Relaxed structures from a DFT study of La2O3 (P-3m1); A-type structure, in shear on (0001) along [-12-10]

They can include metastable forms, forms that only their symmetry keeps from distorting, and reference structures, such as a clean host or a free molecule. Many lattices were held, and may come from another functional.

The crystal (La2O3), relaxed in r2SCAN with its shear strain held at 1.4% and its other strains free:
{"group": "P-1", "cell": {"a": 3.916, "b": 3.933, "c": 6.128, "alpha": 89.2, "beta": 89.6, "gamma": 60.45}, "sites": [["La", "2i", 0.3333, 0.3287, 0.7537], ["O", "1a", 0, 0, 0], ["O", "2i", 0.3333, 0.3328, 0.354]]}

The crystal (La2O3), relaxed in r2SCAN with its shear strain held at 3.5% and its other strains free:
{"group": "P-1", "cell": {"a": 3.891, "b": 3.936, "c": 6.14, "alpha": 88.0, "beta": 89.01, "gamma": 61.08}, "sites": [["La", "2i", 0.3333, 0.3218, 0.7533], ["O", "1a", 0, 0, 0], ["O", "2i", 0.3331, 0.3322, 0.3541]]}

The crystal (La2O3), relaxed in r2SCAN with its shear strain held at 7% and its other strains free:
{"group": "P-1", "cell": {"a": 3.851, "b": 3.945, "c": 6.189, "alpha": 86.03, "beta": 88.07, "gamma": 62.03}, "sites": [["La", "2i", 0.3338, 0.3102, 0.7518], ["O", "1a", 0, 0, 0], ["O", "2i", 0.3322, 0.3318, 0.3547]]}

The crystal (La2O3), relaxed in r2SCAN with its shear strain held at 10.5% and its other strains free:
{"group": "P-1", "cell": {"a": 3.813, "b": 3.961, "c": 6.266, "alpha": 84.11, "beta": 87.3, "gamma": 62.78}, "sites": [["La", "2i", 0.3358, 0.2982, 0.7496], ["O", "1a", 0, 0, 0], ["O", "2i", 0.3312, 0.3322, 0.3556]]}

The crystal (La2O3), relaxed in r2SCAN with its shear strain held at 14% and its other strains free:
{"group": "P-1", "cell": {"a": 3.772, "b": 3.988, "c": 6.367, "alpha": 82.26, "beta": 86.76, "gamma": 63.38}, "sites": [["La", "2i", 0.3405, 0.2842, 0.7467], ["O", "1a", 0, 0, 0], ["O", "2i", 0.3298, 0.334, 0.3568]]}

The crystal (La2O3), relaxed in r2SCAN with its shear strain held at 17.5% and its other strains free:
{"group": "P-1", "cell": {"a": 3.729, "b": 4.022, "c": 6.482, "alpha": 80.48, "beta": 86.47, "gamma": 63.84}, "sites": [["La", "2i", 0.3476, 0.2686, 0.7436], ["O", "1a", 0, 0, 0], ["O", "2i", 0.3282, 0.3374, 0.3583]]}

The crystal (La2O3), relaxed in r2SCAN with its shear strain held at 21% and its other strains free:
{"group": "P-1", "cell": {"a": 3.688, "b": 4.056, "c": 6.602, "alpha": 78.77, "beta": 86.33, "gamma": 64.21}, "sites": [["La", "2i", 0.3561, 0.2521, 0.7405], ["O", "1a", 0, 0, 0], ["O", "2i", 0.3264, 0.3419, 0.3598]]}

The crystal (La2O3), relaxed in r2SCAN with its shear strain held at 24.5% and its other strains free:
{"group": "P-1", "cell": {"a": 3.652, "b": 4.084, "c": 6.723, "alpha": 77.1, "beta": 86.21, "gamma": 64.49}, "sites": [["La", "2i", 0.3645, 0.2361, 0.7379], ["O", "1a", 0, 0, 0], ["O", "2i", 0.3245, 0.3473, 0.3612]]}

The crystal (La2O3), relaxed in r2SCAN with its shear strain held at 28% and its other strains free:
{"group": "P-1", "cell": {"a": 3.623, "b": 4.105, "c": 6.839, "alpha": 75.48, "beta": 86.06, "gamma": 64.71}, "sites": [["La", "2i", 0.3721, 0.2212, 0.7358], ["O", "1a", 0, 0, 0], ["O", "2i", 0.3225, 0.353, 0.3625]]}

The crystal (La2O3), relaxed in r2SCAN with its shear strain held at 31.5% and its other strains free:
{"group": "P-1", "cell": {"a": 3.6, "b": 4.119, "c": 6.953, "alpha": 73.89, "beta": 85.85, "gamma": 64.88}, "sites": [["La", "2i", 0.3788, 0.207, 0.7342], ["O", "1a", 0, 0, 0], ["O", "2i", 0.3205, 0.3588, 0.3639]]}

The crystal (La2O3), relaxed in r2SCAN with its shear strain held at 35% and its other strains free:
{"group": "P-1", "cell": {"a": 3.583, "b": 4.127, "c": 7.015, "alpha": 73.58, "beta": 80.21, "gamma": 64.98}, "sites": [["La", "2i", 0.3845, 0.927, 0.267], ["O", "1a", 0, 0, 0], ["O", "2i", 0.3187, 0.73, 0.6347]]}

The crystal (La2O3), relaxed in r2SCAN with its shear strain held at 38.5% and its other strains free:
{"group": "P-1", "cell": {"a": 3.571, "b": 4.129, "c": 7.0, "alpha": 75.35, "beta": 80.74, "gamma": 65.01}, "sites": [["La", "2i", 0.3885, 0.914, 0.2677], ["O", "1a", 0, 0, 0], ["O", "2i", 0.3176, 0.7373, 0.6334]]}

The crystal (La2O3), relaxed in r2SCAN with its shear strain held at 42% and its other strains free:
{"group": "P-1", "cell": {"a": 3.567, "b": 4.126, "c": 6.985, "alpha": 77.15, "beta": 81.4, "gamma": 64.92}, "sites": [["La", "2i", 0.3912, 0.9022, 0.2681], ["O", "1a", 0, 0, 0], ["O", "2i", 0.3174, 0.7449, 0.6321]]}

The crystal (La2O3), relaxed in r2SCAN with its shear strain held at 49% and its other strains free:
{"group": "P-1", "cell": {"a": 3.58, "b": 4.11, "c": 6.968, "alpha": 93.29, "beta": 96.88, "gamma": 115.56}, "sites": [["La", "2i", 0.2718, 0.8798, 0.7314], ["O", "1a", 0, 0, 0], ["O", "2i", 0.0835, 0.7612, 0.3704]]}

The crystal (La2O3), relaxed in r2SCAN with its shear strain held at 45.5% and its other strains free:
{"group": "P-1", "cell": {"a": 3.568, "b": 4.123, "c": 6.974, "alpha": 78.95, "beta": 82.18, "gamma": 64.63}, "sites": [["La", "2i", 0.3923, 0.8909, 0.2684], ["O", "1a", 0, 0, 0], ["O", "2i", 0.3186, 0.7528, 0.6308]]}

The crystal (La2O3), relaxed in PBEsol with its shear strain held at 1.4% and its other strains free:
{"group": "P-1", "cell": {"a": 3.888, "b": 3.905, "c": 6.041, "alpha": 89.2, "beta": 89.59, "gamma": 60.41}, "sites": [["La", "2i", 0.3333, 0.3292, 0.7545], ["O", "1a", 0, 0, 0], ["O", "2i", 0.3333, 0.3328, 0.354]]}

The crystal (La2O3), relaxed in PBEsol with its shear strain held at 3.5% and its other strains free:
{"group": "P-1", "cell": {"a": 3.864, "b": 3.907, "c": 6.055, "alpha": 88.0, "beta": 89.01, "gamma": 61.02}, "sites": [["La", "2i", 0.3334, 0.3223, 0.754], ["O", "1a", 0, 0, 0], ["O", "2i", 0.3331, 0.3322, 0.3542]]}

The crystal (La2O3), relaxed in PBEsol with its shear strain held at 7% and its other strains free:
{"group": "P-1", "cell": {"a": 3.825, "b": 3.917, "c": 6.106, "alpha": 86.03, "beta": 88.11, "gamma": 61.9}, "sites": [["La", "2i", 0.3342, 0.3109, 0.7525], ["O", "1a", 0, 0, 0], ["O", "2i", 0.3323, 0.3317, 0.3549]]}

The crystal (La2O3), relaxed in PBEsol with its shear strain held at 10.5% and its other strains free:
{"group": "P-1", "cell": {"a": 3.789, "b": 3.932, "c": 6.185, "alpha": 84.12, "beta": 87.33, "gamma": 62.63}, "sites": [["La", "2i", 0.3363, 0.2992, 0.7502], ["O", "1a", 0, 0, 0], ["O", "2i", 0.3312, 0.3323, 0.356]]}

The crystal (La2O3), relaxed in PBEsol with its shear strain held at 14% and its other strains free:
{"group": "P-1", "cell": {"a": 3.745, "b": 3.962, "c": 6.291, "alpha": 82.28, "beta": 86.88, "gamma": 63.18}, "sites": [["La", "2i", 0.3419, 0.2844, 0.7471], ["O", "1a", 0, 0, 0], ["O", "2i", 0.33, 0.3342, 0.3574]]}

The crystal (La2O3), relaxed in PBEsol with its shear strain held at 21% and its other strains free:
{"group": "P-1", "cell": {"a": 3.656, "b": 4.034, "c": 6.533, "alpha": 78.81, "beta": 86.59, "gamma": 63.99}, "sites": [["La", "2i", 0.3593, 0.2506, 0.7406], ["O", "1a", 0, 0, 0], ["O", "2i", 0.327, 0.3426, 0.3604]]}

The crystal (La2O3), relaxed in PBEsol with its shear strain held at 24.5% and its other strains free:
{"group": "P-1", "cell": {"a": 3.619, "b": 4.063, "c": 6.654, "alpha": 77.15, "beta": 86.56, "gamma": 64.29}, "sites": [["La", "2i", 0.3682, 0.2342, 0.7378], ["O", "1a", 0, 0, 0], ["O", "2i", 0.325, 0.348, 0.362]]}

The crystal (La2O3), relaxed in PBEsol with its shear strain held at 17.5% and its other strains free:
{"group": "P-1", "cell": {"a": 3.701, "b": 3.997, "c": 6.409, "alpha": 80.51, "beta": 86.64, "gamma": 63.62}, "sites": [["La", "2i", 0.3497, 0.2681, 0.7438], ["O", "1a", 0, 0, 0], ["O", "2i", 0.3287, 0.3377, 0.359]]}

The crystal (La2O3), relaxed in RPBE with the lattice free:
{"group": "P-3m1", "cell": {"a": 3.962, "c": 6.287}, "sites": [["La", "2d", "1/3", "2/3", 0.2489], ["O", "1a", 0, 0, 0], ["O", "2d", "1/3", "2/3", 0.645]]}

The crystal (La2O3), relaxed in RPBE with its shear strain held at 1.4% and its other strains free:
{"group": "P-1", "cell": {"a": 3.939, "b": 3.962, "c": 6.289, "alpha": 89.2, "beta": 89.6, "gamma": 60.57}, "sites": [["La", "2i", 0.3332, 0.3272, 0.7511], ["O", "1a", 0, 0, 0], ["O", "2i", 0.3333, 0.3332, 0.355]]}

The crystal (La2O3), relaxed in RPBE with its shear strain held at 3.5% and its other strains free:
{"group": "P-1", "cell": {"a": 3.909, "b": 3.966, "c": 6.301, "alpha": 88.0, "beta": 89.0, "gamma": 61.36}, "sites": [["La", "2i", 0.333, 0.3183, 0.7506], ["O", "1a", 0, 0, 0], ["O", "2i", 0.3332, 0.333, 0.3551]]}

The crystal (La2O3), relaxed in RPBE with its shear strain held at 7% and its other strains free:
{"group": "P-1", "cell": {"a": 3.866, "b": 3.979, "c": 6.343, "alpha": 86.02, "beta": 88.01, "gamma": 62.54}, "sites": [["La", "2i", 0.3322, 0.3045, 0.749], ["O", "1a", 0, 0, 0], ["O", "2i", 0.3325, 0.3333, 0.3556]]}

The crystal (La2O3), relaxed in RPBE with its shear strain held at 10.5% and its other strains free:
{"group": "P-1", "cell": {"a": 3.83, "b": 4.0, "c": 6.413, "alpha": 84.09, "beta": 87.14, "gamma": 63.43}, "sites": [["La", "2i", 0.3326, 0.2914, 0.7467], ["O", "1a", 0, 0, 0], ["O", "2i", 0.3318, 0.3345, 0.3562]]}

The crystal (La2O3), relaxed in RPBE with its shear strain held at 14% and its other strains free:
{"group": "P-1", "cell": {"a": 3.794, "b": 4.029, "c": 6.502, "alpha": 82.22, "beta": 86.5, "gamma": 64.07}, "sites": [["La", "2i", 0.3353, 0.2779, 0.744], ["O", "1a", 0, 0, 0], ["O", "2i", 0.3308, 0.3368, 0.357]]}

The crystal (La2O3), relaxed in RPBE with its shear strain held at 17.5% and its other strains free:
{"group": "P-1", "cell": {"a": 3.758, "b": 4.064, "c": 6.603, "alpha": 80.41, "beta": 86.09, "gamma": 64.5}, "sites": [["La", "2i", 0.3409, 0.2634, 0.7412], ["O", "1a", 0, 0, 0], ["O", "2i", 0.3295, 0.3403, 0.3581]]}

The crystal (La2O3), relaxed in RPBE with its shear strain held at 21% and its other strains free:
{"group": "P-1", "cell": {"a": 3.729, "b": 4.094, "c": 6.712, "alpha": 78.66, "beta": 85.68, "gamma": 64.84}, "sites": [["La", "2i", 0.3461, 0.2496, 0.7385], ["O", "1a", 0, 0, 0], ["O", "2i", 0.3285, 0.3445, 0.3593]]}

The crystal (La2O3), relaxed in RPBE with its shear strain held at 24.5% and its other strains free:
{"group": "P-1", "cell": {"a": 3.705, "b": 4.118, "c": 6.824, "alpha": 76.95, "beta": 85.23, "gamma": 65.08}, "sites": [["La", "2i", 0.3505, 0.2367, 0.7361], ["O", "1a", 0, 0, 0], ["O", "2i", 0.3273, 0.3494, 0.3603]]}

The crystal (La2O3), relaxed in RPBE with its shear strain held at 28% and its other strains free:
{"group": "P-1", "cell": {"a": 3.688, "b": 4.134, "c": 6.939, "alpha": 75.3, "beta": 84.67, "gamma": 65.25}, "sites": [["La", "2i", 0.3537, 0.2248, 0.7341], ["O", "1a", 0, 0, 0], ["O", "2i", 0.3263, 0.3544, 0.3612]]}

The crystal (La2O3), relaxed in RPBE with its shear strain held at 31.5% and its other strains free:
{"group": "P-1", "cell": {"a": 3.68, "b": 4.144, "c": 7.055, "alpha": 73.7, "beta": 83.98, "gamma": 65.35}, "sites": [["La", "2i", 0.3556, 0.214, 0.7325], ["O", "1a", 0, 0, 0], ["O", "2i", 0.3258, 0.3597, 0.3622]]}

The crystal (La2O3), relaxed in RPBE with its shear strain held at 35% and its other strains free:
{"group": "P-1", "cell": {"a": 3.683, "b": 4.148, "c": 7.103, "alpha": 74.09, "beta": 83.05, "gamma": 65.34}, "sites": [["La", "2i", 0.3544, 0.9354, 0.2691], ["O", "1a", 0, 0, 0], ["O", "2i", 0.3269, 0.7283, 0.637]]}

The crystal (La2O3), relaxed in RPBE with its shear strain held at 42% and its other strains free:
{"group": "P-1", "cell": {"a": 3.739, "b": 4.141, "c": 7.136, "alpha": 77.86, "beta": 86.26, "gamma": 64.85}, "sites": [["La", "2i", 0.3395, 0.9189, 0.2726], ["O", "1a", 0, 0, 0], ["O", "2i", 0.3346, 0.7417, 0.6365]]}

The crystal (La2O3), relaxed in RPBE with its shear strain held at 40.25% and its other strains free:
{"group": "P-1", "cell": {"a": 3.715, "b": 4.145, "c": 7.117, "alpha": 76.89, "beta": 85.23, "gamma": 65.04}, "sites": [["La", "2i", 0.3458, 0.9222, 0.2716], ["O", "1a", 0, 0, 0], ["O", "2i", 0.3316, 0.7382, 0.6364]]}

The crystal (La2O3), relaxed in RPBE with its shear strain held at 38.5% and its other strains free:
{"group": "P-1", "cell": {"a": 3.698, "b": 4.147, "c": 7.107, "alpha": 75.94, "beta": 84.37, "gamma": 65.21}, "sites": [["La", "2i", 0.3502, 0.9261, 0.2707], ["O", "1a", 0, 0, 0], ["O", "2i", 0.3292, 0.7348, 0.6365]]}
